Relaxed structures from a DFT study of a C dangling bond (backed by three Si) near the interface of SiO2 on the polar faces of 4H-SiC (model 2)

They can include metastable forms and reference structures, such as a clean host or a free molecule. Learned potentials proposed many of the starting structures, and made any amorphous part.

A periodic cell (C91H7O62Si119, net moment 1 μB), relaxed in HSE06:
279
Lattice="11.0972 0 0 -0.4268 11.089 0 -0.5752 0.4311 25.8088" pbc="T T T"
C 1.587 0.624 0.685
C 9.676 1.319 0.667
C 3.687 2.873 0.71
C 8.813 4.264 0.744
C 5.818 5.074 0.704
C 2.791 5.808 0.729
C 7.071 10.178 0.672
C 4.118 10.986 0.691
C 6.684 2.068 0.78
C -0.19 6.515 0.785
C 7.954 7.257 0.783
C 4.96 8 0.765
C 1.958 8.74 0.785
C 10.098 9.478 0.785
C 0.695 3.567 0.966
Si 3.265 1.14 1.345
Si 0.276 1.813 1.347
Si 5.401 3.318 1.329
Si 3.678 9.233 1.322
Si 0.706 9.992 1.348
Si 8.803 10.699 1.304
Si 6.252 0.354 1.358
Si 8.394 2.545 1.355
Si 2.414 4.083 1.385
Si 10.491 4.796 1.415
Si 7.542 5.529 1.354
Si 4.51 6.293 1.351
Si 1.523 7.027 1.392
Si 9.65 7.762 1.386
Si 6.66 8.467 1.375
C 6.245 0.354 3.245
C 3.264 1.116 3.237
C 0.269 1.827 3.25
C 8.388 2.567 3.246
C 5.397 3.33 3.227
C 7.524 5.528 3.247
C 4.527 6.277 3.244
C 3.682 9.251 3.227
C 0.697 9.99 3.242
C 8.786 10.709 3.213
C 2.41 4.067 3.274
C 10.502 4.801 3.295
C 1.543 7.021 3.271
C 9.656 7.758 3.27
C 6.668 8.49 3.26
Si 1.555 0.612 3.877
Si 9.657 1.336 3.866
Si 6.673 2.088 3.859
Si 3.694 2.836 3.877
Si 0.695 3.561 3.88
Si 8.796 4.293 3.885
Si 5.813 5.047 3.868
Si 2.827 5.79 3.887
Si -0.162 6.53 3.896
Si 7.95 7.257 3.877
Si 4.955 8.007 3.862
Si 1.973 8.757 3.866
Si 10.083 9.49 3.86
Si 7.095 10.215 3.868
Si 4.109 10.965 3.866
C 6.666 2.094 5.747
C 4.952 8.001 5.745
C 10.088 9.489 5.747
C 7.098 10.225 5.748
C 1.552 0.616 5.764
C 9.664 1.347 5.75
C 3.686 2.831 5.766
C 0.696 3.564 5.77
C 8.799 4.295 5.765
C 5.811 5.042 5.753
C 2.825 5.782 5.766
C -0.154 6.525 5.771
C 7.952 7.255 5.756
C 1.972 8.752 5.752
C 4.105 10.967 5.751
Si 10.939 0.119 6.392
Si 7.953 0.87 6.37
Si 4.966 1.599 6.394
Si 1.978 2.338 6.403
Si 10.086 3.07 6.398
Si 7.091 3.815 6.397
Si 4.107 4.557 6.401
Si 1.122 5.29 6.406
Si 9.239 6.019 6.383
Si 6.237 6.765 6.372
Si 3.24 7.509 6.376
Si 0.266 8.254 6.389
Si 8.383 8.989 6.366
Si 5.383 9.729 6.366
Si 2.401 10.472 6.393
C 8.383 8.988 8.244
C 5.382 9.726 8.247
C 7.956 0.885 8.25
C 4.967 1.601 8.291
C 1.978 2.338 8.299
C 10.088 3.073 8.295
C 7.092 3.82 8.295
C 4.105 4.558 8.298
C 1.124 5.289 8.303
C 9.252 6.009 8.261
C 6.239 6.762 8.255
C 3.227 7.503 8.253
C 0.265 8.25 8.284
C 2.398 10.471 8.287
C -0.589 11.208 8.288
Si 7.973 7.241 8.829
Si 4.93 7.987 8.837
Si 7.103 10.247 8.82
Si 1.543 0.613 8.919
Si 9.657 1.353 8.916
Si 6.675 2.096 8.919
Si 3.686 2.833 8.925
Si 0.696 3.567 8.93
Si 8.805 4.301 8.919
Si 5.809 5.051 8.922
Si 2.825 5.79 8.931
Si -0.153 6.524 8.92
Si 1.971 8.743 8.906
Si 10.08 9.478 8.902
Si 4.113 10.957 8.898
C 7.982 7.232 10.673
C 4.92 7.974 10.686
C 7.107 10.253 10.662
C 1.538 0.616 10.811
C 9.656 1.349 10.815
C 6.681 2.092 10.819
C 3.686 2.833 10.815
C 0.694 3.572 10.823
C 8.8 4.304 10.816
C 5.805 5.047 10.825
C 2.824 5.796 10.838
C -0.152 6.53 10.82
C 1.98 8.747 10.794
C 10.081 9.473 10.793
C 4.12 10.954 10.784
Si 6.668 8.489 11.094
Si 6.269 0.345 11.397
Si 3.259 1.097 11.415
Si 10.504 4.805 11.448
Si 7.519 5.563 11.412
Si 9.635 7.746 11.416
Si 3.705 9.216 11.4
Si 0.698 9.969 11.428
Si 8.783 10.698 11.397
Si 0.257 1.854 11.464
Si 8.388 2.579 11.477
Si 5.395 3.312 11.466
Si 2.403 4.066 11.464
Si 4.533 6.291 11.467
Si 1.553 7.045 11.474
C 6.664 8.478 12.817
C 6.298 0.312 13.303
C 3.269 1.081 13.295
C 10.491 4.82 13.337
C 7.502 5.598 13.306
C 9.602 7.745 13.347
C 3.754 9.208 13.302
C 0.701 9.965 13.321
C 8.761 10.662 13.291
C 0.242 1.864 13.385
C 8.4 2.582 13.415
C 5.402 3.288 13.388
C 2.408 4.069 13.364
C 4.543 6.302 13.448
C 1.551 7.085 13.393
Si 7.772 7.43 13.833
Si 7.042 9.971 13.815
Si 4.162 10.942 13.836
Si 1.543 0.614 13.907
Si 3.671 2.793 13.949
Si 5.202 8.067 13.855
Si 10.07 9.458 13.869
Si 9.646 1.262 13.995
Si 6.701 2.022 13.977
Si 0.676 3.61 13.989
Si 8.774 4.372 13.957
Si 5.836 5.042 13.951
Si 2.796 5.813 14.028
Si -0.183 6.549 13.951
Si 2.049 8.831 14.007
C 6.679 8.503 15.127
H 1.515 0.61 15.373
O 9.973 9.439 15.5
O 4.262 10.876 15.464
O 9.718 0.913 15.623
O 6.769 1.881 15.605
O 3.59 2.66 15.573
O 0.682 3.88 15.63
O 8.611 4.533 15.595
O 6.011 5.049 15.585
O -0.058 6.421 15.587
O 2.239 9.217 15.641
O 2.495 5.761 15.668
H 6.696 8.516 16.211
Si 1.003 5.37 16.251
Si 7.315 4.831 16.529
Si 3.188 10.252 16.497
Si 9.593 10.638 16.489
Si 3.576 2.014 17.044
O 2.933 0.506 17.14
Si 6.593 2.12 17.192
O 8.329 10.225 17.436
O 7.034 3.621 17.534
O 7.526 6.078 17.509
O -0.253 10.818 17.486
O 5.07 1.888 17.617
O 4.046 9.523 17.645
O 0.832 5.48 17.849
O 2.787 3.06 17.994
O 7.516 1.238 18.142
O 5.805 7.716 18.473
Si 7.927 11.115 18.74
O 0.757 1.819 18.887
Si 6.914 6.629 18.892
Si 4.505 8.58 18.851
Si 0.166 0.366 18.961
O 3.301 7.557 19.093
Si 1.947 2.766 19.343
Si 0.565 5.405 19.448
O 9.728 0.471 19.459
O 8.117 7.425 19.586
O 6.348 5.486 19.921
O 10.133 5.753 19.876
O -0.5 8.338 19.935
O 7.063 10.409 19.893
O 1.124 3.995 19.96
O 0.656 10.631 20.009
O 4.774 9.358 20.247
O 3.798 5.256 20.318
O 1.428 6.439 20.332
Si 9.514 7.194 20.318
O 5.326 0.819 20.39
O 2.94 2.112 20.427
Si 3.005 6.655 20.382
Si 5.71 10.571 20.757
Si 5.239 4.844 20.922
Si 0.185 9.419 20.936
Si 4.36 1.864 21.139
O 5.226 3.239 21.108
O 3.487 7.399 21.727
O 1.393 8.86 21.826
O 9.181 7.425 21.893
O 10.129 9.874 21.981
O 6.05 10.608 22.345
O 5.394 5.431 22.43
O 3.993 1.205 22.577
Si 2.688 8.42 22.669
Si 9.346 8.747 22.822
O 3.529 9.722 23.111
O 8.008 9.382 23.419
Si 7.012 10.636 23.644
Si 3.091 11.185 23.642
O 8.16 0.992 23.777
Si 5.511 4.705 23.863
O 1.479 11.074 23.879
O 7.022 4.187 23.982
O 2.406 7.63 24.045
O -0.417 1.154 24.098
O 1.901 2.502 24.143
O 4.581 3.38 24.058
O 2.711 4.947 24.076
O 10.23 8.286 24.096
O 9.369 3.377 24.232
O 8.947 6.013 24.232
O 0.435 5.991 24.272
Si 1.093 1.174 24.636
Si 9.29 1.805 24.609
Si 3.07 3.48 24.672
Si 8.392 4.578 24.712
Si 1.976 6.221 24.704
Si 10.249 6.816 24.767
O 4.144 0.534 25.072
O 5.233 5.766 25.074
O 6.261 10.385 25.058
H 6.104 2.449 25.496
H 7.362 7.711 25.496
H 4.418 8.422 25.479
H 1.351 9.155 25.501
H 9.55 9.859 25.503

A periodic cell (C91H7O62Si119, charge -1), relaxed in HSE06:
279
Lattice="11.0972 0 0 -0.4268 11.089 0 -0.5752 0.4311 25.8088" pbc="T T T"
C 1.588 0.63 0.694
C 9.682 1.324 0.668
C 3.684 2.876 0.719
C 8.821 4.26 0.746
C 5.818 5.078 0.716
C 2.789 5.805 0.738
C 7.075 10.176 0.681
C 4.12 10.984 0.698
C 6.684 2.07 0.786
C 0.699 3.57 0.833
C -0.182 6.508 0.79
C 7.96 7.255 0.787
C 4.962 7.998 0.778
C 1.959 8.743 0.794
C 10.101 9.478 0.793
Si 3.262 1.146 1.343
Si 0.298 1.891 1.325
Si 5.393 3.319 1.33
Si 3.679 9.233 1.326
Si 8.812 10.708 1.303
Si 6.254 0.356 1.359
Si 8.402 2.547 1.35
Si 2.34 4.061 1.364
Si 10.551 4.741 1.386
Si 7.554 5.52 1.351
Si 4.502 6.287 1.36
Si 1.524 7.022 1.392
Si 9.661 7.753 1.385
Si 6.665 8.463 1.379
Si 0.709 10.004 1.351
C 6.247 0.353 3.248
C 3.265 1.116 3.241
C 0.268 1.816 3.25
C 8.393 2.566 3.248
C 5.401 3.33 3.232
C 7.526 5.527 3.25
C 3.684 9.251 3.234
C 0.699 9.988 3.248
C 8.788 10.708 3.217
C 2.422 4.069 3.274
C 10.499 4.805 3.29
C 4.529 6.278 3.254
C 1.545 7.019 3.277
C 9.659 7.757 3.273
C 6.671 8.489 3.266
Si 0.697 3.56 3.849
Si 1.55 0.617 3.871
Si 9.669 1.336 3.86
Si 6.679 2.09 3.855
Si 3.691 2.844 3.87
Si 8.808 4.296 3.875
Si 5.816 5.047 3.864
Si 2.827 5.78 3.884
Si -0.163 6.519 3.888
Si 7.954 7.254 3.873
Si 4.956 8.005 3.861
Si 1.973 8.753 3.864
Si 10.086 9.489 3.855
Si 7.098 10.215 3.866
Si 4.108 10.968 3.864
C 6.668 2.093 5.749
C 10.09 9.488 5.749
C 1.555 0.615 5.768
C 9.664 1.346 5.754
C 3.689 2.829 5.769
C 0.698 3.563 5.765
C 8.8 4.293 5.767
C 5.813 5.04 5.757
C 2.827 5.783 5.771
C -0.151 6.525 5.774
C 7.954 7.253 5.759
C 4.954 8.001 5.75
C 1.974 8.751 5.756
C 7.1 10.225 5.752
C 4.107 10.967 5.755
Si 10.942 0.12 6.387
Si 7.956 0.871 6.367
Si 4.967 1.6 6.39
Si 1.978 2.339 6.395
Si 10.091 3.07 6.389
Si 7.095 3.814 6.392
Si 4.108 4.555 6.396
Si 1.123 5.286 6.398
Si 9.243 6.016 6.378
Si 6.239 6.764 6.369
Si 3.241 7.508 6.374
Si 0.268 8.252 6.385
Si 8.385 8.988 6.362
Si 5.385 9.729 6.363
Si 2.402 10.472 6.39
C 8.385 8.988 8.247
C 5.384 9.726 8.25
C 7.957 0.885 8.253
C 4.969 1.6 8.294
C 1.979 2.337 8.3
C 10.09 3.072 8.296
C 7.093 3.819 8.297
C 4.106 4.557 8.3
C 1.125 5.288 8.304
C 9.254 6.008 8.262
C 6.241 6.762 8.258
C 3.228 7.503 8.256
C 0.266 8.25 8.286
C 2.401 10.471 8.29
C -0.587 11.207 8.29
Si 7.975 7.24 8.826
Si 4.932 7.986 8.834
Si 7.105 10.246 8.818
Si 1.544 0.614 8.915
Si 9.659 1.353 8.912
Si 6.677 2.096 8.916
Si 3.687 2.832 8.92
Si 0.698 3.566 8.926
Si 8.807 4.3 8.915
Si 5.811 5.05 8.919
Si 2.826 5.789 8.926
Si -0.152 6.523 8.915
Si 1.973 8.742 8.903
Si 10.082 9.478 8.898
Si 4.115 10.957 8.895
C 7.983 7.231 10.674
C 4.921 7.974 10.687
C 7.109 10.252 10.664
C 1.539 0.615 10.812
C 9.657 1.349 10.816
C 6.683 2.092 10.822
C 3.687 2.833 10.816
C 0.695 3.571 10.825
C 8.801 4.303 10.817
C 5.807 5.047 10.827
C 2.825 5.795 10.839
C -0.151 6.529 10.822
C 1.981 8.747 10.795
C 10.082 9.473 10.795
C 4.121 10.953 10.786
Si 6.67 8.488 11.093
Si 6.271 0.344 11.395
Si 3.26 1.096 11.413
Si 10.505 4.804 11.446
Si 7.52 5.562 11.409
Si 9.636 7.745 11.414
Si 3.706 9.215 11.398
Si 0.698 9.968 11.426
Si 8.784 10.698 11.396
Si 0.259 1.853 11.462
Si 8.39 2.579 11.476
Si 5.396 3.311 11.464
Si 2.404 4.065 11.462
Si 4.534 6.29 11.464
Si 1.554 7.044 11.471
C 6.665 8.478 12.817
C 6.3 0.312 13.303
C 3.27 1.081 13.295
C 10.491 4.819 13.337
C 7.503 5.597 13.307
C 9.602 7.745 13.349
C 3.755 9.207 13.302
C 0.701 9.965 13.323
C 8.762 10.662 13.295
C 0.243 1.863 13.386
C 8.402 2.581 13.419
C 5.403 3.287 13.389
C 2.408 4.069 13.364
C 4.543 6.302 13.448
C 1.552 7.085 13.393
Si 7.773 7.429 13.832
Si 7.043 9.971 13.815
Si 4.163 10.942 13.833
Si 1.544 0.613 13.905
Si 3.671 2.792 13.948
Si 5.837 5.042 13.95
Si -0.182 6.548 13.949
Si 5.203 8.067 13.854
Si 10.071 9.458 13.871
Si 9.648 1.261 13.998
Si 6.702 2.021 13.977
Si 0.677 3.61 13.986
Si 8.774 4.372 13.958
Si 2.797 5.812 14.026
Si 2.051 8.829 14.004
C 6.679 8.502 15.128
H 1.516 0.609 15.372
O 9.975 9.439 15.504
O 4.262 10.878 15.461
O 9.726 0.911 15.628
O 6.769 1.88 15.606
O 3.588 2.659 15.573
O 0.682 3.878 15.629
O 8.608 4.536 15.598
O 6.008 5.05 15.585
O -0.057 6.42 15.586
O 2.241 9.215 15.641
O 2.495 5.759 15.667
Si 1.003 5.369 16.249
H 6.694 8.515 16.212
Si 7.311 4.834 16.531
Si 3.19 10.251 16.494
Si 9.596 10.636 16.497
Si 3.573 2.012 17.044
O 2.933 0.503 17.138
Si 6.592 2.12 17.192
O 8.327 10.227 17.44
O 7.029 3.622 17.533
O 7.516 6.078 17.514
O -0.254 10.803 17.502
O 5.069 1.887 17.614
O 4.052 9.524 17.638
O 0.829 5.477 17.845
O 2.781 3.055 17.993
O 7.519 1.241 18.14
O 5.805 7.721 18.479
Si 7.923 11.116 18.746
O 0.765 1.8 18.895
Si 6.911 6.631 18.901
Si 4.503 8.585 18.853
Si 0.166 0.35 18.98
O 3.296 7.562 19.083
Si 1.946 2.761 19.348
Si 0.56 5.402 19.444
O 9.724 0.47 19.464
O 8.121 7.426 19.583
O 6.344 5.494 19.931
O 10.128 5.748 19.866
O -0.5 8.33 19.945
O 7.051 10.416 19.894
O 1.114 3.989 19.951
O 0.646 10.617 20.036
O 4.766 9.371 20.242
O 3.795 5.266 20.309
O 1.425 6.438 20.319
Si 9.514 7.187 20.325
O 5.319 0.832 20.385
O 2.941 2.119 20.43
Si 3 6.663 20.377
Si 5.699 10.585 20.764
Si 5.229 4.856 20.936
Si 0.172 9.404 20.967
O 5.223 3.25 21.108
Si 4.36 1.873 21.152
O 3.481 7.418 21.709
O 9.178 7.404 21.896
O 1.366 8.833 21.865
O 10.097 9.858 21.986
O 6.032 10.629 22.347
O 5.366 5.447 22.437
O 3.996 1.214 22.583
Si 2.692 8.421 22.684
Si 9.314 8.729 22.832
O 3.519 9.745 23.077
O 7.947 9.343 23.378
Si 7 10.625 23.649
Si 3.08 11.194 23.649
O 8.18 0.955 23.78
Si 5.493 4.726 23.879
O 1.472 11.072 23.888
O 7.007 4.235 23.988
O -0.41 1.163 24.096
O 1.936 2.479 24.121
O 4.573 3.396 24.067
O 2.695 4.947 24.076
O 2.49 7.633 24.069
O 10.175 8.303 24.122
O 9.307 3.351 24.167
O 8.973 5.998 24.23
O 0.465 6.099 24.195
Si 9.292 1.804 24.614
Si 1.094 1.187 24.65
Si 3.057 3.487 24.688
Si 8.4 4.572 24.717
Si 1.986 6.232 24.715
Si 10.259 6.819 24.776
O 4.151 0.516 25.075
O 5.205 5.785 25.086
O 6.26 10.372 25.065
H 6.102 2.454 25.502
H 7.367 7.708 25.501
H 4.417 8.412 25.494
H 1.353 9.159 25.51
H 9.56 9.861 25.512

A periodic cell (C91H7O62Si119, charge +1), relaxed in HSE06:
279
Lattice="11.0972 0 0 -0.4268 11.089 0 -0.5752 0.4311 25.8088" pbc="T T T"
C 1.589 0.622 0.679
C 9.672 1.317 0.666
C 3.686 2.869 0.703
C 8.812 4.261 0.746
C 5.819 5.07 0.694
C 2.789 5.808 0.724
C 7.069 10.177 0.663
C 4.117 10.986 0.682
C 6.683 2.065 0.774
C -0.191 6.515 0.786
C 7.953 7.256 0.778
C 4.959 8 0.754
C 1.959 8.739 0.776
C 10.097 9.476 0.777
C 0.694 3.559 1.134
Si 3.268 1.134 1.344
Si 0.263 1.759 1.349
Si 5.407 3.317 1.325
Si 4.518 6.295 1.345
Si 3.679 9.233 1.315
Si 0.705 9.983 1.344
Si 8.797 10.689 1.302
Si 6.251 0.351 1.355
Si 8.387 2.542 1.358
Si 2.463 4.096 1.392
Si 10.452 4.829 1.434
Si 7.535 5.533 1.354
Si 1.523 7.031 1.391
Si 9.643 7.766 1.386
Si 6.659 8.467 1.37
C 6.245 0.353 3.24
C 3.265 1.115 3.232
C 8.382 2.568 3.243
C 5.394 3.331 3.221
C 7.521 5.529 3.244
C 4.526 6.277 3.236
C 3.682 9.252 3.219
C 0.695 9.994 3.236
C 8.786 10.71 3.208
C 0.27 1.844 3.257
C 2.397 4.066 3.284
C 10.505 4.799 3.313
C 1.541 7.027 3.267
C 9.655 7.761 3.266
C 6.668 8.49 3.254
Si 1.567 0.607 3.877
Si 9.64 1.335 3.867
Si 6.667 2.085 3.862
Si 3.7 2.827 3.88
Si 0.692 3.567 3.913
Si 8.78 4.291 3.891
Si 5.81 5.048 3.87
Si 2.828 5.807 3.889
Si -0.16 6.547 3.902
Si 7.947 7.26 3.88
Si 4.955 8.009 3.861
Si 1.975 8.763 3.868
Si 10.082 9.493 3.864
Si 7.092 10.213 3.869
Si 4.113 10.961 3.866
C 9.665 1.349 5.746
C 6.664 2.096 5.743
C 5.809 5.043 5.75
C 4.951 8.002 5.74
C 1.971 8.753 5.747
C 10.087 9.491 5.743
C 7.097 10.226 5.744
C 4.104 10.969 5.746
C 1.549 0.621 5.759
C 3.683 2.834 5.762
C 0.695 3.567 5.781
C 8.799 4.297 5.764
C 2.823 5.782 5.762
C -0.156 6.525 5.771
C 7.951 7.256 5.754
Si 10.938 0.12 6.396
Si 7.949 0.87 6.372
Si 4.965 1.599 6.397
Si 1.978 2.338 6.411
Si 10.082 3.071 6.407
Si 7.087 3.816 6.401
Si 4.107 4.559 6.405
Si 1.121 5.295 6.415
Si 9.236 6.022 6.388
Si 6.236 6.767 6.375
Si 3.241 7.513 6.378
Si 0.265 8.258 6.393
Si 8.381 8.99 6.369
Si 5.383 9.73 6.368
Si 2.402 10.472 6.395
C 7.956 0.887 8.247
C 8.382 8.99 8.242
C 5.381 9.728 8.244
C 4.965 1.603 8.288
C 1.977 2.339 8.299
C 10.086 3.074 8.296
C 7.091 3.822 8.293
C 4.103 4.56 8.296
C 1.124 5.292 8.304
C 9.252 6.011 8.259
C 6.238 6.764 8.253
C 3.225 7.504 8.25
C 0.264 8.252 8.281
C 2.396 10.473 8.284
C -0.589 11.21 8.286
Si 7.972 7.243 8.833
Si 4.93 7.988 8.84
Si 7.101 10.247 8.823
Si 1.542 0.614 8.924
Si 9.656 1.354 8.921
Si 6.675 2.098 8.922
Si 3.685 2.834 8.93
Si 0.695 3.569 8.935
Si 8.803 4.303 8.925
Si 5.808 5.053 8.927
Si 2.825 5.792 8.937
Si -0.155 6.527 8.926
Si 1.97 8.744 8.909
Si 10.078 9.479 8.906
Si 4.112 10.958 8.901
C 7.981 7.233 10.672
C 4.918 7.975 10.685
C 7.106 10.255 10.661
C 1.537 0.617 10.81
C 9.655 1.351 10.814
C 6.68 2.093 10.817
C 3.685 2.835 10.815
C 0.693 3.574 10.823
C 8.798 4.306 10.816
C 5.804 5.049 10.825
C 2.824 5.798 10.838
C -0.153 6.532 10.82
C 1.979 8.749 10.792
C 10.08 9.474 10.792
C 4.119 10.955 10.782
Si 6.667 8.49 11.096
Si 6.268 0.346 11.4
Si 3.258 1.098 11.418
Si 7.518 5.565 11.415
Si 9.634 7.747 11.42
Si 3.704 9.217 11.404
Si 0.697 9.97 11.43
Si 8.781 10.699 11.399
Si 0.257 1.855 11.467
Si 8.386 2.581 11.48
Si 5.395 3.313 11.47
Si 2.402 4.068 11.468
Si 10.503 4.807 11.452
Si 4.533 6.292 11.472
Si 1.552 7.047 11.478
C 6.663 8.479 12.818
C 6.297 0.314 13.303
C 3.269 1.083 13.296
C 10.491 4.821 13.337
C 7.502 5.599 13.307
C 9.601 7.746 13.347
C 3.753 9.209 13.302
C 0.7 9.967 13.32
C 8.76 10.663 13.29
C 0.241 1.866 13.385
C 8.399 2.583 13.413
C 5.402 3.289 13.387
C 2.407 4.071 13.364
C 4.543 6.303 13.449
C 1.55 7.087 13.394
Si 7.772 7.431 13.835
Si 7.041 9.973 13.816
Si 4.162 10.943 13.84
Si 1.542 0.616 13.909
Si 5.202 8.069 13.858
Si 10.069 9.459 13.869
Si 9.644 1.264 13.995
Si 6.699 2.023 13.98
Si 3.671 2.794 13.951
Si 0.676 3.612 13.992
Si 8.774 4.373 13.958
Si 5.837 5.043 13.955
Si 2.795 5.815 14.032
Si -0.183 6.55 13.955
Si 2.049 8.832 14.009
C 6.679 8.505 15.128
H 1.513 0.612 15.375
O 9.973 9.44 15.499
O 4.263 10.875 15.467
O 9.714 0.914 15.62
O 6.766 1.882 15.606
O 3.591 2.662 15.573
O 0.682 3.881 15.632
O 8.614 4.532 15.595
O 6.014 5.047 15.587
O -0.058 6.421 15.59
O 2.237 9.22 15.641
O 2.494 5.762 15.67
H 6.695 8.518 16.212
Si 1.003 5.372 16.256
Si 7.319 4.829 16.53
Si 3.186 10.254 16.5
Si 9.592 10.639 16.486
Si 3.576 2.018 17.045
O 2.933 0.51 17.14
Si 6.592 2.12 17.194
O 8.331 10.223 17.435
O 7.041 3.619 17.536
O 7.532 6.078 17.508
O -0.252 10.827 17.479
O 5.069 1.894 17.621
O 4.038 9.521 17.651
O 0.833 5.481 17.854
O 2.788 3.067 17.994
O 7.507 1.23 18.144
O 5.809 7.717 18.468
Si 7.928 11.113 18.737
Si 4.507 8.575 18.85
O 0.753 1.831 18.884
Si 6.916 6.629 18.887
Si 0.164 0.378 18.951
O 3.308 7.548 19.102
Si 1.948 2.771 19.341
O 9.728 0.475 19.456
Si 0.568 5.405 19.453
O 8.115 7.423 19.593
O 6.348 5.483 19.914
O 10.136 5.755 19.885
O -0.5 8.342 19.936
O 7.073 10.4 19.894
O 1.132 3.998 19.97
O 0.657 10.642 19.997
O 3.797 5.246 20.331
O 1.43 6.439 20.343
Si 9.515 7.196 20.317
O 4.777 9.35 20.251
O 5.336 0.811 20.396
O 2.943 2.107 20.421
Si 3.008 6.647 20.388
Si 5.719 10.56 20.751
Si 5.245 4.835 20.913
Si 0.193 9.428 20.921
Si 4.364 1.857 21.128
O 5.231 3.231 21.115
O 3.49 7.384 21.742
O 1.414 8.882 21.805
O 9.183 7.434 21.897
O 10.151 9.88 21.987
O 6.062 10.588 22.345
O 5.415 5.421 22.427
O 3.992 1.196 22.573
Si 2.684 8.416 22.661
Si 9.367 8.753 22.82
O 3.533 9.701 23.142
O 8.047 9.403 23.452
Si 7.019 10.636 23.64
Si 3.1 11.176 23.637
O 8.147 1.007 23.782
Si 5.521 4.693 23.852
O 1.485 11.073 23.88
O 7.029 4.157 23.991
O 2.345 7.622 24.03
O -0.421 1.147 24.099
O 4.585 3.371 24.057
O 2.719 4.946 24.073
O -0.836 8.268 24.088
O 1.883 2.514 24.152
O 8.933 6.017 24.235
O 9.402 3.387 24.266
O 0.415 5.919 24.323
Si 1.093 1.168 24.622
Si 9.288 1.804 24.601
Si 3.076 3.475 24.657
Si 8.392 4.577 24.71
Si 1.966 6.21 24.693
Si 10.245 6.806 24.761
O 4.141 0.547 25.07
O 5.245 5.754 25.067
O 6.258 10.387 25.053
H 6.106 2.445 25.491
H 7.362 7.71 25.491
H 4.42 8.424 25.468
H 1.351 9.151 25.492
H 9.545 9.855 25.495
